Relaxed structures from a DFT study of interstitial H near the interface of amorphous Al2O3 on amorphous InGaZnO4

They can include metastable forms and reference structures, such as a clean host or a free molecule. Learned potentials proposed many of the starting structures, and made any amorphous part.

A periodic cell (Al104Ga40HIn40O316Zn40, charge +1), relaxed in HSE06:
541
Lattice="11 11 0 -11 11 0 0 0 25.6374" pbc="T T T"
O -3.406 9.463 0.247
O 0.248 9.879 0.246
O 0.267 20.901 0.249
Ga -2.724 3.716 0.334
O 7.58 9.437 0.262
Ga -2.693 14.721 0.256
In 2.58 3.924 0.477
In 2.596 14.934 0.523
O -5.294 7.201 0.645
Zn -4.163 11.209 0.571
Zn 3.51 11.524 0.636
O 5.698 7.168 0.654
Zn 6.89 11.196 0.655
Zn -7.39 11.507 0.677
Ga -5.321 16.264 1.03
O -1.975 16.297 0.993
Ga -5.299 5.321 1.086
O -2.033 5.296 1.08
In -0.064 6.113 1.104
In -7.41 7.525 1.071
In 3.56 7.486 1.08
O 1.385 7.686 1.104
In -1.592 9.046 1.112
In -0.009 17.106 1.109
O 1.403 18.689 1.106
In -1.577 20.063 1.075
O -5.15 14.2 1.157
O 5.875 14.164 1.201
O 3.833 5.371 1.296
O 3.85 16.394 1.301
O 3.351 9.779 1.544
Zn -0.042 2.868 1.648
O -7.663 9.755 1.574
O -7.947 13.193 1.612
O 3.077 13.172 1.636
O -1.958 13.652 1.575
Zn -0.042 13.839 1.619
O -1.955 2.653 1.656
O 0.398 11.914 1.72
O 0.358 0.94 1.759
Zn -9.528 9.625 1.831
Zn 1.474 9.61 1.826
O -5.414 11.306 2.103
O 0.883 4.474 2.185
O 0.909 15.423 2.18
O 5.837 11.209 2.374
O -1.25 7.464 2.537
Ga -5.192 13.05 2.539
O -1.295 18.487 2.49
O 8.806 10.479 2.618
Ga 5.825 13.043 2.593
O -2.103 10.415 2.678
O -4.575 16.513 2.807
Zn -2.479 16.717 2.836
O -4.608 5.558 2.866
Zn -2.539 5.759 2.942
O -6.646 7.725 3.088
O 4.357 7.734 3.08
Ga -0.532 11.236 3.139
Ga 10.376 11.262 3.15
In -6.619 9.909 3.41
In 4.337 9.877 3.394
Ga -8.118 12.98 3.403
Ga 2.879 12.963 3.436
Zn -2.18 13.773 3.487
O 0.437 20.691 3.496
Zn -2.171 2.8 3.565
O 0.536 9.685 3.562
O 1.272 6.753 3.737
O 1.116 17.666 3.703
O -3.865 12.9 3.817
Ga 1.415 4.893 3.916
O 7.139 12.973 3.901
O -6.366 13.628 3.885
O 4.621 13.623 3.892
Ga -0.204 18.921 3.925
Ga -0.127 7.916 3.95
Zn -5.958 15.638 3.97
Zn 5 15.662 3.984
Ga 1.327 15.81 3.973
In 6.174 7.279 4.08
O -8.033 11.32 4.124
O 2.959 11.279 4.116
O -1.736 15.494 4.191
O 1.715 2.99 4.344
O -1.765 4.505 4.294
In -4.93 7.389 4.272
O -4.818 9.471 4.339
In 7.443 10.881 4.323
Zn 2.936 18.085 4.274
In -3.326 10.911 4.446
O -0.938 12.468 4.398
O 1.673 13.937 4.365
O -0.89 1.439 4.537
Zn 3.06 7.114 4.477
O 3.268 5.154 4.557
O 5.995 9.362 4.627
O 3.204 16.138 4.557
O -2.972 17.966 4.918
O -3.082 6.93 5.012
Zn -9.335 10.137 5.006
O -7.968 8.806 5.134
Zn 1.746 10.089 5.127
O 3.176 8.811 5.335
Ga -5.235 13.348 5.486
Ga 5.747 13.355 5.52
O -4.781 15.15 5.493
O 6.157 15.178 5.529
Zn 0.087 2.893 5.59
Zn 0.088 13.628 5.63
O -0.334 7.984 5.735
O 8.848 10.111 5.665
O -0.272 19.079 5.721
O 0.8 4.817 5.781
In -2.855 5.012 5.949
O 5.277 6.741 5.937
O -2.075 10.155 5.927
O 0.793 15.792 5.868
In -2.733 16.049 5.872
O -5.893 6.859 6.099
O -4.322 11.91 6.102
O 6.649 11.876 6.123
In 2.752 3.944 6.245
In 2.734 14.914 6.297
In -2.295 8.199 6.625
In 4.877 8.674 6.556
O 4.164 13.268 6.576
O -6.825 13.359 6.609
In -2.228 19.229 6.587
Zn 0.157 6.361 6.693
O -10.102 10.708 6.728
Zn 0.337 17.471 6.67
In 9.84 11.49 6.784
In -7.078 8.301 6.937
O 1.061 10.473 6.905
O -1.26 2.562 7.106
Zn -8.256 11.893 7.099
O 1.47 13.378 7.106
O 1.487 2.502 7.152
O -1.218 13.329 7.184
O -6.813 10.403 7.331
In -0.965 11.192 7.348
Zn 2.799 11.863 7.289
Zn -5.319 16.306 7.277
O -1.595 17.279 7.309
O -1.712 6.257 7.375
Zn 5.573 16.422 7.381
O 6.932 8.813 7.616
O 4.297 10.485 7.575
O 1.802 18.617 7.589
O -3.511 15.401 7.708
O -3.639 4.409 7.812
O -3.97 8.791 7.827
In -4.571 10.814 7.81
Ga 0.858 20.21 7.835
O 3.868 4.656 7.91
O 3.919 15.521 7.914
O 1.461 7.143 7.97
Ga 1.046 8.94 8.018
In 6.429 10.951 7.984
O -0.853 19.893 8.441
O -0.761 8.95 8.531
O 8.467 11.408 8.476
In -2.92 13.525 8.505
In 8.102 13.594 8.543
Ga -6.624 13.722 8.509
Ga 4.418 13.801 8.459
O 4.367 7.974 8.571
Zn 3.128 6.436 8.672
O -2.622 11.328 8.653
O -4.944 12.931 8.667
In 0.269 13.963 8.745
In 0.259 3.069 8.764
O 6.061 12.927 8.75
Zn -2.57 5.566 9.024
O -6.805 8.326 9.044
Zn -2.405 16.501 8.951
O -7.709 12.198 9.092
Ga -7.142 10.213 9.209
O 3.19 12.604 9.222
O -5.095 6.119 9.289
Ga 3.916 9.643 9.272
O -9.049 9.748 9.314
O -4.998 16.924 9.322
O 2.1 9.678 9.37
O -0.054 11.932 9.391
O -0.08 1.132 9.475
In 6.417 7.968 9.503
O -1.518 3.912 9.606
H 0.716 6.815 9.556
O -1.525 14.824 9.594
Zn 2.248 18.561 9.564
In -4.731 8.161 9.662
O 5.658 10.006 9.918
O -5.375 10.426 9.887
O 1.603 14.954 9.937
O 1.669 3.965 9.992
Zn 1.726 11.43 10.014
Zn -9.388 11.506 10.045
Ga -1.166 8.051 10.1
Ga -0.989 18.975 10.061
O -2.767 7.134 10.241
O -2.661 18.096 10.158
O -6.507 14.384 10.317
O 0.213 6.801 10.405
O 4.644 14.501 10.354
Ga 4.722 16.345 10.438
O 0.475 17.954 10.412
Ga 4.851 5.182 10.543
In 9.367 11.28 10.519
In -1.627 11.291 10.63
Zn -4.968 12.374 10.574
O 3.312 6.35 10.657
O -3.056 12.82 10.743
O 7.968 12.854 10.692
Zn 5.997 12.987 10.728
O 3.215 17.441 10.795
Ga 2.852 13.932 10.922
Ga 2.831 2.999 11.141
O -1.264 20.393 11.28
O -1.286 9.389 11.374
O -8.876 12.405 11.643
O 2.076 12.4 11.597
In 1.249 16.316 11.592
In -1.76 3.157 11.662
In 1.295 5.363 11.658
O 3.492 9.299 11.745
In -1.856 14.186 11.671
O -7.615 9.372 11.854
Zn -3.524 6.381 12.03
Ga -6.792 7.538 12.03
Ga 4.243 7.469 11.975
O -5.105 8.486 12.005
Zn -3.475 17.448 12.019
O 5.441 5.881 12.143
O -5.581 5.959 12.097
O 5.959 8.353 12.067
Zn 5.23 10.274 12.065
O 0.016 3.752 12.298
O -5.776 12.241 12.29
O 5.286 12.178 12.26
O -0.06 14.731 12.295
O 2.886 15.139 12.344
O -2.928 4.632 12.443
Zn -5.982 10.344 12.356
O -0.903 1.071 12.508
O 2.897 4.221 12.488
O -2.932 15.7 12.479
O -0.9 12.025 12.565
Ga 0.905 1.255 12.994
Ga 0.921 12.262 12.968
Ga -1.183 19.931 13.085
Ga -1.189 8.917 13.182
Ga 2.356 9.132 13.25
O -2.711 7.783 13.284
Ga -8.72 9.138 13.332
O -2.672 18.799 13.277
O 0.572 8.293 13.397
Zn 4.302 15.779 13.421
O 0.547 19.277 13.408
Zn 4.344 4.828 13.533
O 3.232 7.351 13.482
O 3.213 18.378 13.534
O 0.66 5.65 13.662
Ga -5.018 13.005 13.736
Ga 5.959 12.951 13.75
O 0.731 16.591 13.657
Ga -4.328 8.473 13.823
Ga 6.696 8.471 13.848
O 1.561 10.752 13.824
O -3.165 13.221 13.815
O 7.811 13.191 13.837
O -9.512 10.762 13.902
O 5.858 14.771 13.983
Al 0.079 4.045 14.113
Al -3.285 4.065 14.079
O -4.739 10.227 14.098
O 6.338 10.233 14.093
O -5.112 14.803 14.06
Al 0.073 15.02 14.094
Al -3.266 15.104 14.11
O 0.896 2.471 14.32
O 0.879 13.447 14.322
O 9.531 9.992 14.552
Al 0.684 17.986 14.635
Al 0.675 7.037 14.661
O -1.476 9.966 14.652
O -1.573 3.894 14.839
In -1.7 12.069 14.793
In 9.29 12.078 14.799
O -1.566 14.911 14.855
O -3.584 5.584 15.049
O -7.913 9.253 15.113
O 3.135 9.251 15.059
O -3.565 16.609 15.089
O -5.293 7.618 15.241
Al -7.379 7.519 15.336
Al 3.643 7.533 15.324
O 5.733 7.629 15.271
O 4.101 16.689 15.31
O 4.123 5.719 15.354
O 5.326 12.431 15.428
O -5.669 12.461 15.417
O -0.794 7.27 15.598
Al 1.951 10.45 15.569
O -0.788 18.251 15.558
Al -9.079 10.453 15.657
Al -4.819 10.938 15.716
Al 6.212 10.921 15.706
O 3.067 3.417 15.802
Al -5.213 5.711 15.838
O 1.985 6.805 15.767
O 3.058 14.388 15.795
O 1.967 17.788 15.784
Al -5.188 16.744 15.887
O 0.679 4.281 16.022
Al -2.358 6.497 16.005
O 0.674 15.256 16.039
Al -2.333 17.5 16.041
Al -1.164 19.991 16.005
Al 1.383 2.53 16.065
Al 2.444 5.066 16.088
Al 1.385 13.507 16.063
Al 2.444 16.045 16.072
Al -1.168 8.992 16.166
O -3.174 11.326 16.238
O 0.52 9.656 16.329
O 7.85 11.31 16.258
O -8.781 12.015 16.305
O 2.227 11.987 16.29
O -0.512 1.902 16.431
O -2.837 8.233 16.35
O 8.209 8.258 16.353
O -0.507 12.89 16.442
Al -6.407 13.787 16.419
Al 4.582 13.763 16.416
O 0.443 20.682 16.386
Al -1.231 3.586 16.664
Al -1.198 14.594 16.666
O -5.481 9.746 16.811
O 5.551 9.749 16.823
O -5.275 15.139 16.81
O 5.719 15.11 16.764
Al -4.507 8.206 16.948
Al 6.545 8.235 16.969
O -2.091 5.173 17.184
O -2.937 13.845 17.236
O 8.049 13.838 17.24
O -2.064 16.175 17.211
O -7.053 7.664 17.289
O 3.944 7.679 17.296
O -4.394 6.38 17.386
O -4.351 17.417 17.409
Al -3.748 4.364 17.614
Al -3.723 15.362 17.634
O -8.292 10.178 17.688
O 2.756 10.184 17.715
Al -6.839 9.312 17.843
Al -3.111 12.188 17.776
Al 7.895 12.18 17.795
O 2.513 16.198 17.844
O 2.498 5.221 17.856
Al 4.202 9.314 17.862
O -6.736 12.961 17.927
O 4.277 12.955 17.938
O 1.51 2.601 18.043
Al 1.022 9.6 18.036
O 1.523 13.575 18.037
Al -8.389 12.069 18.14
Al 2.635 12.056 18.133
Al 0.966 20.594 18.102
Al 2.714 6.891 18.328
Al 2.715 17.868 18.323
O -0.854 9.104 18.419
O -0.697 3.531 18.482
O -0.675 14.527 18.486
Al 1.137 4.318 18.65
O 1.353 7.969 18.555
O -4.531 11.559 18.627
Al -0.117 12.801 18.646
Al 1.155 15.304 18.648
O 1.373 18.957 18.565
O -0.799 20.113 18.615
Al -0.122 1.813 18.67
O -4.283 8.491 18.719
O 6.769 8.52 18.739
O 6.478 11.56 18.657
O -1.683 11.837 18.744
O -10.136 11.231 18.833
O 0.849 11.198 18.811
O 9.32 11.841 18.772
O 0.101 5.76 18.872
O 0.131 16.756 18.907
Al -1.562 5.067 19.206
Al -3.81 6.784 19.158
Al -0.318 7.45 19.248
Al -1.534 16.066 19.218
Al -3.783 17.803 19.178
O -3.542 4.761 19.329
O -2.068 6.856 19.325
O -3.527 15.763 19.343
O -2.046 17.845 19.349
Al -0.298 18.452 19.298
Al -5.9 12.53 19.457
Al 5.108 12.529 19.479
O -6.469 9.358 19.621
O 4.559 9.351 19.641
Al -1.519 10.302 19.597
Al 9.476 10.328 19.676
Al -4.635 9.98 19.775
Al 6.38 9.986 19.81
O 3.447 6.753 19.936
O -7.676 11.901 19.876
O 3.324 11.897 19.886
O 3.463 17.729 19.93
O 1.859 4.254 20.348
O 1.894 15.231 20.338
O 0.447 1.934 20.45
O -5.05 6.394 20.377
O 5.945 6.403 20.358
O 0.456 12.913 20.431
O -5.025 13.823 20.426
O -3.004 10.164 20.458
O 7.987 10.207 20.526
O 5.986 13.812 20.466
Al -6.164 7.772 20.728
Al 4.841 7.774 20.747
Al -10.032 11.213 20.727
Al 0.974 11.188 20.694
O -8.948 9.763 20.843
O 2.076 9.756 20.845
Al -4.851 15.637 20.785
Al 6.149 15.629 20.813
O -1.24 4.719 20.93
Al -7.265 10.482 20.922
Al 3.755 10.486 20.94
O -5.437 11.372 20.858
O 5.553 11.368 20.884
O -1.218 15.705 20.939
Al 2.939 5.489 21.049
O 0.105 7.488 20.974
O -0.553 10.336 21.031
O 0.108 18.482 21.022
Al 2.955 16.473 21.057
O -0.565 21.403 21.104
O -4.815 8.811 21.434
Al 1.293 3.007 21.489
O 6.2 8.796 21.46
Al 1.307 13.992 21.469
O 4.365 4.59 21.625
O 4.372 15.566 21.656
Al 0.04 5.795 21.792
Al 1.661 8.171 21.763
Al -4.407 12.685 21.783
Al 6.596 12.667 21.828
Al 0.061 16.779 21.816
Al 1.662 19.176 21.777
O -7.39 8.233 22
O 3.609 8.222 22.013
O 1.803 6.28 22.142
Al -3.403 9.622 22.091
Al 7.593 9.623 22.144
O 1.827 17.277 22.146
O -2.738 13.342 22.21
O -3.81 4.848 22.321
O 8.264 13.343 22.258
O -3.808 15.86 22.29
Al -2.116 4.2 22.396
Al -2.125 15.192 22.378
O -9.996 11.488 22.536
O 0.981 11.459 22.501
O 2.687 13.442 22.507
O -8.315 13.47 22.513
O 0.396 3.962 22.636
O 0.448 14.969 22.627
O -7.151 10.931 22.72
Al -0.403 10.223 22.835
O 3.856 10.922 22.755
Al -6.859 14.385 22.903
Al 4.137 14.356 22.933
Al -0.389 21.253 22.883
O -1.951 9.062 22.952
O 9.059 9.077 22.993
O -3.999 11.111 22.962
O 6.98 11.103 23.009
O -1.222 5.944 23.072
O -5.386 13.429 23.085
O 5.603 13.385 23.141
O -1.214 16.936 23.083
O 0.754 8.848 23.264
Al 2.445 11.833 23.288
Al -8.529 11.857 23.318
O 0.774 19.873 23.276
O -5.963 6.443 23.611
O 5.044 6.446 23.614
Al -6.846 7.907 23.627
Al 4.148 7.905 23.64
Al -4.421 5.747 23.731
Al -5.65 10.819 23.656
Al 5.343 10.825 23.726
Al -4.409 16.757 23.7
Al -1.726 7.463 23.753
Al -2.311 12.694 23.822
Al -1.711 18.46 23.76
Al 8.705 12.723 23.874
O -1.021 11.497 24.143
O -1.698 3.538 24.22
O -3.415 7.154 24.198
O -5.616 9.129 24.221
O 9.997 11.528 24.189
O -1.685 14.517 24.163
O -3.41 18.158 24.192
Al 0.089 3.899 24.334
O 5.37 9.121 24.251
Al 0.107 14.883 24.318
O 4.058 14.448 24.703
O -6.93 14.49 24.669
O 2.826 8.034 24.762
O 2.841 19.051 24.756
O 2.111 11.493 24.938
Al 1.035 8.385 25.003
O -8.849 11.528 24.978
Al -5.284 13.641 24.982
Al 5.711 13.625 25.04
Al 1.054 19.398 25.007
O -4.328 4.599 25.129
O -5.826 11.819 25.11
O -3.508 12.938 25.129
O -4.304 15.594 25.078
O 1.006 5.102 25.205
O -0.745 7.651 25.221
Al -4.432 8.223 25.188
Al 6.557 8.199 25.198
O 5.192 11.785 25.23
O 7.502 12.934 25.183
O 1.03 16.074 25.206
O -0.715 18.661 25.215
O 0.536 13.52 25.33
O 0.559 2.553 25.362
Al 0.445 0.729 25.521
Al 0.409 11.702 25.487
